Relaxed surfaces of Rb3LaO3 (C2/m)

Miller indices refer to the conventional cell with roughly a = 7.9 Å, b = 12.8 Å, c = 7.4 Å, beta = 96.7°. A slab's termination, or an adsorbate's site, needn't be the most stable one. Unless it was free, the lattice is the bulk crystal's, which may come from another functional.

A (021) slab (6 La, 18 O and 18 Rb atoms), relaxed in r2SCAN+rVV10 with the first 20 atoms held:
42
Lattice="7.8624 0 0 3.0714 9.4439 0 0 0 30.4369" pbc="T T F"
Rb 1.279 3.334 12.286
O 8.982 6.456 12.62
Rb 3.501 8.721 12.915
Rb 7.432 8.776 12.851
O 6.743 1.597 13.146
Rb 6.584 4.719 13.48
O 4.314 5.749 14.368
La 2.041 5.978 14.566
Rb 3.931 2.415 14.752
O 5.883 9.346 15.112
O 8.982 4.125 15.325
Rb 7.862 1.611 15.685
La 4.962 7.492 15.871
O 2.688 7.721 16.069
Rb 8.281 8.752 16.957
O 5.051 2.43 17.291
Rb 3.501 4.75 17.522
Rb 7.432 4.694 17.586
O 5.883 7.014 17.816
Rb 2.652 0.692 18.151
Rb 7.606 3.468 8.4
Rb 10.503 8.529 9.313
O 5.014 0.144 9.784
O 0.505 1.507 9.821
La 2.744 0.683 10.074
Rb 7.457 6.69 10.306
O 6.386 4.166 10.592
O 5.163 8.141 10.827
La 6.004 1.962 11.1
Rb 4.097 5.482 11.33
O 3.612 2.1 11.59
O 8.181 1.927 18.847
Rb 2.906 7.988 19.107
La 5.79 2.065 19.337
O 1.839 5.329 19.61
O 8.479 9.305 19.845
Rb 7.408 6.781 20.13
La 1.187 3.343 20.363
O 3.426 2.52 20.616
O 6.779 3.882 20.653
Rb 4.362 4.941 21.124
Rb 4.188 0.559 22.037

A (001) slab (4 La, 12 O and 12 Rb atoms), relaxed in r2SCAN+rVV10 with the first 12 atoms held:
28
Lattice="7.3132 0 0 -3.0867 6.6298 0 0 0 30.205" pbc="T T F"
La 0.554 0.869 12.526
O 3.558 5.582 12.828
O 2.555 0.686 13.434
O -0.456 2.606 13.434
Rb 2.338 3.668 14.188
Rb 4.77 0.602 15.102
Rb -1.468 4.578 15.102
Rb 0.964 1.512 16.017
O 3.758 2.574 16.771
O 0.747 4.494 16.771
O 3.97 6.228 17.377
La 2.748 4.311 17.679
Rb -1.249 4.915 8.472
Rb 1.799 2.225 8.881
O 1.048 4.731 9.736
O 4.201 3.406 9.841
O 0.48 0.236 10.21
La 3.106 5.152 10.495
Rb 4.559 1.465 11.64
Rb -0.765 4.712 11.763
Rb 4.067 0.468 18.442
Rb -1.257 3.714 18.565
La 0.196 0.028 19.71
O 2.822 4.944 19.995
O 6.414 1.774 20.364
O 2.254 0.449 20.469
Rb 1.503 2.955 21.324
Rb 4.551 0.265 21.733

A (110) slab (4 La, 12 O and 12 Rb atoms), relaxed in r2SCAN+rVV10 with the first 12 atoms held:
28
Lattice="7.204 0 0 0.4692 7.2981 0 0 0 28.7868" pbc="T T F"
O 6.15 1.28 12.331
La 5.359 3.335 12.422
Rb 0.938 6.26 12.415
Rb 4.54 6.744 12.722
Rb 1.529 2.708 13.413
O 6.15 4.297 14.241
O 2.461 7.176 14.546
Rb 6.613 1.467 15.374
Rb 4.071 4.728 16.065
La 2.784 0.839 16.365
Rb 0.469 5.213 16.372
O 1.992 2.895 16.456
O 2.37 3.636 8.563
Rb 0.404 5.473 8.605
Rb 3.96 1.561 9.444
La 3.595 4.948 9.775
Rb 0.675 2.042 10.016
O 2.65 6.959 10.099
O 5.873 4.386 10.397
O 3.178 3.828 11.729
O 4.965 0.347 17.058
O 2.738 7.087 18.389
O 5.961 4.514 18.688
Rb 0.263 2.133 18.771
La 5.017 6.525 19.012
Rb 4.183 2.614 19.343
O 5.772 0.539 20.224
Rb 1.004 6 20.182

A (11-1) slab (6 La, 18 O and 18 Rb atoms), relaxed in r2SCAN+rVV10 with the first 14 atoms held:
42
Lattice="7.3132 0 0 3.7642 9.2749 0 0 0 29.192" pbc="T T F"
Rb 5.845 8.43 13.063
O 7.519 1.96 13.239
Rb 9.652 7.146 13.182
Rb 4.518 3.568 13.335
O 6.857 5.888 13.522
O 4.296 0.388 14.19
La 7.867 4.082 14.283
La 6.297 0.972 14.909
O 2.555 4.666 15.002
O 3.758 8.441 15.67
Rb 2.333 1.486 15.857
O 6.645 3.095 15.953
Rb 8.277 7.183 16.01
Rb 4.77 5.899 16.129
Rb 7.674 6.905 7.766
Rb 2.605 2.133 8
Rb 6.29 3.444 8.245
O 4.936 6.164 8.232
O 7.48 1.129 8.716
O 8.59 4.677 9.063
La 4.711 8.382 9.142
O 6.791 8.906 9.6
La 3.355 5.262 9.677
O 4.236 3.408 10.473
Rb 5.252 0.811 10.824
Rb 6.577 5.78 10.84
O 3.768 7.226 10.93
Rb 1.575 2.204 10.977
Rb 5.276 2.85 18.215
O 6.847 7.103 18.262
Rb 8.912 4.243 18.368
Rb 4.038 8.549 18.352
O 2.615 1.647 18.719
La 7.26 9.067 19.515
O 3.824 5.423 19.592
La 5.904 5.947 20.05
O 5.575 0.377 20.129
O 6.684 3.926 20.476
Rb 7.874 1.61 20.947
O 5.679 8.165 20.96
Rb 4.246 2.922 21.192
Rb 10.254 7.424 21.426

A (011) slab (8 La, 24 O and 24 Rb atoms), relaxed in r2SCAN+rVV10 with the first 26 atoms held:
56
Lattice="7.8624 0 0 -0.8598 14.2573 0 0 0 27.1794" pbc="T T F"
O 6.743 6.042 11.251
Rb 2.652 11.128 11.287
La 5.822 4.042 11.361
O 3.548 4.193 11.622
Rb 0 8.534 11.734
Rb 4.361 0.91 12.022
Rb 0.43 0.837 12.064
Rb 3.931 7.469 12.352
O 0.383 11.81 12.464
La 5.972 11.962 12.725
Rb 1.279 4.876 12.799
O 5.051 9.962 12.835
O 6.743 2.953 13.042
O 1.12 7.716 14.137
O 2.812 0.707 14.344
Rb 6.584 5.793 14.38
La 1.031 12.965 14.454
O 6.62 13.116 14.716
Rb 3.931 3.2 14.828
Rb -0.43 9.833 15.115
Rb 3.501 9.759 15.158
Rb 0 2.135 15.445
O 4.314 6.476 15.557
La 2.041 6.627 15.819
O 1.12 4.627 15.929
Rb 4.35 13.799 15.893
Rb 7.625 2.372 8.144
La 1.783 9.556 8.093
O 1.672 4.338 8.485
O 2.566 11.467 8.583
Rb 3.645 13.887 8.818
O -0.16 9.615 8.942
Rb 3.989 6.075 9.023
Rb 0.27 6.533 9.017
O 5.26 2.864 9.371
Rb 0.068 12.617 9.546
La 2.927 2.973 9.626
O 2.812 8.351 9.636
Rb 5.169 10.087 9.583
O 2.025 0.957 9.836
O 5.125 13.075 11.003
O 1.878 11.851 16.177
O 5.837 9.712 17.344
O 5.05 2.318 17.543
Rb 2.694 0.582 17.596
La 4.935 7.696 17.553
Rb 6.934 12.309 17.634
O 2.602 7.805 17.808
O 0.16 1.054 18.237
Rb 7.592 4.136 18.162
Rb 3.873 4.594 18.156
Rb 3.357 11.039 18.362
O 4.436 13.459 18.596
O 6.19 6.331 18.695
Rb 0.238 8.297 19.035
La 6.079 1.113 19.086

A (010) slab (4 La, 12 O and 12 Rb atoms), relaxed in r2SCAN+rVV10 with the first 8 atoms held:
28
Lattice="7.204 0 0 0.9384 7.8062 0 0 0 29.4644" pbc="T T F"
O 5.681 1.311 13.434
O 2.461 6.496 13.434
Rb 0.469 3.903 14.117
Rb 4.071 3.903 14.69
Rb 3.602 0 14.775
Rb 0 0 15.348
O 1.992 2.592 16.03
O 6.15 5.214 16.03
Rb 0 0 8.353
Rb 3.602 0 8.584
O 5.522 0.918 9.974
O 2.62 6.888 9.974
La 4.948 2.374 11.646
La 3.194 5.432 11.646
Rb 1.1 1.152 11.909
O 2.779 3.164 11.89
O 5.363 4.642 11.89
Rb 7.043 6.654 11.909
O 4.894 0.739 17.574
Rb 6.574 2.751 17.556
Rb 1.569 5.056 17.556
O 3.248 7.067 17.574
La 2.725 1.529 17.818
La 5.418 6.277 17.818
O 2.151 2.985 19.49
O 5.991 4.821 19.49
Rb 4.071 3.903 20.88
Rb 0.469 3.903 21.112

A (11-1) slab (6 La, 18 O and 18 Rb atoms), relaxed in r2SCAN+rVV10 with the first 24 atoms held:
42
Lattice="7.3132 0 0 3.7642 9.2749 0 0 0 33.5236" pbc="T T F"
O 3.758 8.441 12.723
Rb 2.333 1.486 12.91
O 6.645 3.095 13.006
Rb 8.277 7.183 13.063
Rb 4.77 5.899 13.182
Rb 8.932 4.21 15.228
Rb 5.425 2.925 15.348
O 7.057 7.014 15.404
Rb 4.056 8.622 15.501
O 2.63 1.667 15.687
O 3.834 5.442 16.356
La 7.405 9.136 16.448
La 5.835 6.026 17.075
O 5.642 0.445 17.168
O 6.845 4.22 17.836
Rb 9.184 6.541 18.022
O 6.183 8.149 18.119
Rb 4.05 2.962 18.175
Rb 7.857 1.678 18.295
Rb 8.47 9.264 20.341
O 2.83 2.793 20.517
Rb 4.963 7.98 20.461
Rb 7.142 4.401 20.614
O 9.481 6.721 20.8
Rb 5.439 0.402 8.842
O 7.17 1.798 10.298
Rb 5.642 8.283 10.558
Rb 4.422 3.704 10.656
O 6.463 5.744 10.938
O 4.194 0.528 11.122
La 7.792 4.025 11.254
La 6.172 0.955 12.144
O 2.418 4.397 12.252
O 7.058 1.49 21.271
La 3.304 4.932 21.38
La 1.684 1.862 22.269
O 5.282 5.36 22.401
O 3.013 0.144 22.585
Rb 5.054 2.184 22.867
Rb 7.598 6.879 22.966
O 2.305 4.09 23.225
Rb 4.037 5.486 24.682

A (021) slab (10 La, 30 O and 30 Rb atoms), relaxed in r2SCAN+rVV10 with the first 28 atoms held:
70
Lattice="7.8624 0 0 3.0714 9.4439 0 0 0 39.7779" pbc="T T F"
O 8.982 4.125 15.325
Rb 7.862 1.611 15.685
La 4.962 7.492 15.871
O 2.688 7.721 16.069
Rb 8.281 8.752 16.957
O 5.051 2.43 17.291
Rb 3.501 4.75 17.522
Rb 7.432 4.694 17.586
O 5.883 7.014 17.816
Rb 2.652 0.692 18.151
O 8.245 1.723 19.039
La 5.972 1.951 19.236
Rb 3.071 7.832 19.423
O 1.952 5.319 19.782
O 5.051 0.098 19.995
Rb 7.003 7.029 20.355
La 8.893 3.466 20.542
O 6.62 3.694 20.739
Rb 4.35 4.725 21.627
O 4.191 7.847 21.961
Rb 7.432 0.723 22.192
Rb 3.501 0.668 22.256
O 1.952 2.988 22.487
Rb 9.655 6.109 22.821
O 7.385 7.14 23.709
La 5.112 7.369 23.907
Rb 7.003 3.806 24.093
O 5.883 1.293 24.453
Rb 6.838 2.378 8.205
O 5.069 0.494 9.433
Rb 10.353 8.272 9.945
La 2.755 0.56 10.003
O 0.484 1.301 10.067
Rb 7.461 6.435 10.323
O 6.361 4.038 10.696
O 5.366 8.052 10.894
La 5.905 1.932 11.208
Rb 4.234 5.608 11.528
O 3.521 1.787 11.721
Rb 1.225 3.37 11.851
O 9.378 6.5 12.358
Rb 3.915 9.205 12.984
Rb 7.607 8.847 13.093
O 6.574 1.533 13.289
Rb 6.58 4.303 13.848
O 4.3 5.668 14.423
La 2.054 6.003 14.489
Rb 3.766 2.43 14.733
O 5.854 9.376 15.202
O 4.22 5.485 24.576
Rb 3.237 2.987 25.045
La 8.02 8.858 25.288
O 5.774 9.193 25.355
Rb 0.422 1.114 25.93
O 8.291 3.884 26.489
Rb 2.467 6.014 26.685
Rb 6.159 5.656 26.794
O 8.558 8.361 27.42
Rb 5.778 2.047 27.927
O 3.481 3.63 28.057
Rb 5.84 9.253 28.25
La 8.96 3.485 28.57
O 4.708 6.809 28.884
O 0.641 1.379 29.082
Rb 10.475 8.426 29.455
O 6.518 4.116 29.711
La 4.247 4.857 29.775
Rb 7.583 6.589 29.833
O 1.933 4.924 30.345
Rb 8.027 3.039 31.573

A (11-1) slab (8 La, 24 O and 24 Rb atoms), relaxed in r2SCAN+rVV10 with the first 18 atoms held:
56
Lattice="7.3132 0 0 3.7642 9.2749 0 0 0 34.3046" pbc="T T F"
O 4.296 0.388 14.19
La 7.867 4.082 14.283
La 6.297 0.972 14.909
O 2.555 4.666 15.002
O 3.758 8.441 15.67
Rb 2.333 1.486 15.857
O 6.645 3.095 15.953
Rb 8.277 7.183 16.01
Rb 4.77 5.899 16.129
Rb 8.932 4.21 18.175
Rb 5.425 2.925 18.295
O 7.057 7.014 18.351
Rb 4.056 8.622 18.448
O 2.63 1.667 18.634
O 3.834 5.442 19.303
La 7.405 9.136 19.395
La 5.835 6.026 20.022
O 5.642 0.445 20.115
Rb 7.702 6.869 7.733
Rb 2.771 2.051 8.064
O 4.971 6.168 8.231
Rb 6.377 3.46 8.311
O 7.555 1.131 8.744
O 8.619 4.738 9.178
La 4.757 8.376 9.151
O 6.863 8.872 9.539
La 3.418 5.251 9.698
O 4.254 3.349 10.445
Rb 5.275 0.769 10.849
Rb 6.666 5.942 10.904
Rb 1.572 2.233 10.985
O 3.863 7.206 10.968
Rb 9.715 7.115 13.198
Rb 5.762 8.438 13.215
O 7.541 1.947 13.256
Rb 4.529 3.568 13.28
O 6.831 5.922 13.64
O 6.871 4.186 20.664
Rb 9.173 6.54 21.024
O 6.161 8.162 21.048
Rb 7.94 1.67 21.09
Rb 3.987 2.993 21.107
O 2.526 2.902 23.337
Rb 4.817 7.876 23.32
Rb 7.036 4.166 23.4
Rb 4.663 0.064 23.455
O 9.448 6.759 23.86
La 2.971 4.857 24.606
O 6.839 1.237 24.766
O 5.083 5.371 25.126
La 1.632 1.732 25.153
O 6.147 8.977 25.561
Rb 7.325 6.649 25.994
O 8.731 3.94 26.073
Rb 3.618 8.058 26.24
Rb 6 3.239 26.572
